Relaxed point defects in MgGeO3 (C2/c)

Each is one defect in a periodic cell, named by the atoms that it adds and removes. Nearby atoms may have rearranged, and its site needn't be the most stable one. Unless it was free, the lattice is the bulk crystal's, which may come from another functional.

One O vacancy (Ge16Mg16O47), relaxed in HSE06:
79
Lattice="-8.6283 0 -5.0704 10.6229 0 -5.0698 7.631 -8.9582 10.1404" pbc="T T T"
O -2.071 -0.631 -7.128
Mg 6.042 -2.104 -6.345
Mg 1.245 -0.877 -6.336
O 4.811 -3.683 -5.762
O -5.077 -0.625 -5.576
O 4.557 -0.627 -5.572
O -2.808 -2.177 -4.473
O 6.795 -2.21 -4.481
O 1.987 -0.816 -4.41
Ge -5.949 -0.856 -4.019
Ge 3.679 -0.854 -4.014
Mg 5.496 -3.684 -3.808
Mg 0.798 -2.464 -3.812
Ge -2.164 -0.851 -3.617
Ge 7.421 -0.888 -3.613
O 9.116 -0.872 -3.206
O -0.471 -0.819 -3.215
O -5.315 -2.172 -3.148
O 4.315 -2.164 -3.137
O 8.877 -3.893 -3.043
O 1.739 -5.137 -2.034
O -3.03 -0.618 -2.05
O -3.326 -3.674 -1.889
O 6.304 -3.683 -1.878
O 1.516 -2.321 -1.933
O 11.128 -2.333 -1.948
Ge 7.994 -3.65 -1.489
Ge -1.634 -3.635 -1.495
Mg 9.822 -6.524 -1.389
Mg 5.032 -5.324 -1.295
Mg 5.061 -2.096 -1.271
Mg 0.269 -0.858 -1.289
Ge 2.141 -3.685 -1.108
Ge 11.731 -3.654 -1.039
O 8.67 -8.105 -0.651
O 3.83 -3.679 -0.668
O -1.003 -2.312 -0.618
O 8.619 -2.334 -0.604
O -1.254 -5.1 -0.52
O 8.404 -5.124 -0.517
O 1.261 -3.863 0.485
O 10.879 -3.881 0.5
O 1.003 -6.661 0.601
O 5.818 -5.314 0.65
O 0.98 -0.79 0.659
Ge -2.15 -5.331 1.021
Ge 7.509 -5.337 1.041
Mg 9.277 -8.254 1.3
Mg 4.565 -6.888 1.259
Mg 4.562 -3.652 1.252
Mg -0.231 -2.454 1.251
Ge 11.211 -5.563 1.369
Ge 1.629 -5.325 1.462
O -1.531 -6.679 1.865
O 8.201 -6.66 1.875
O 3.323 -5.303 1.861
O 12.932 -5.3 1.869
O 12.676 -8.341 2.021
O 7.878 -3.879 2.024
O 0.735 -5.121 3.023
O 5.319 -6.798 3.125
O 14.959 -6.792 3.136
O 10.115 -8.173 3.171
O 0.474 -8.111 3.233
Ge 2.183 -8.119 3.59
Ge 11.806 -8.124 3.587
Mg 8.926 -6.535 3.779
Mg 4.049 -5.32 3.79
Ge 5.956 -8.126 3.987
Ge 15.592 -8.116 4
O 7.654 -8.158 4.363
O 2.782 -6.79 4.473
O 12.443 -6.815 4.469
O 5.074 -8.354 5.539
O 14.72 -8.365 5.557
O 4.79 -5.3 5.709
Mg 8.383 -8.141 6.304
Mg 3.55 -6.859 6.345
O 11.679 -8.342 7.105
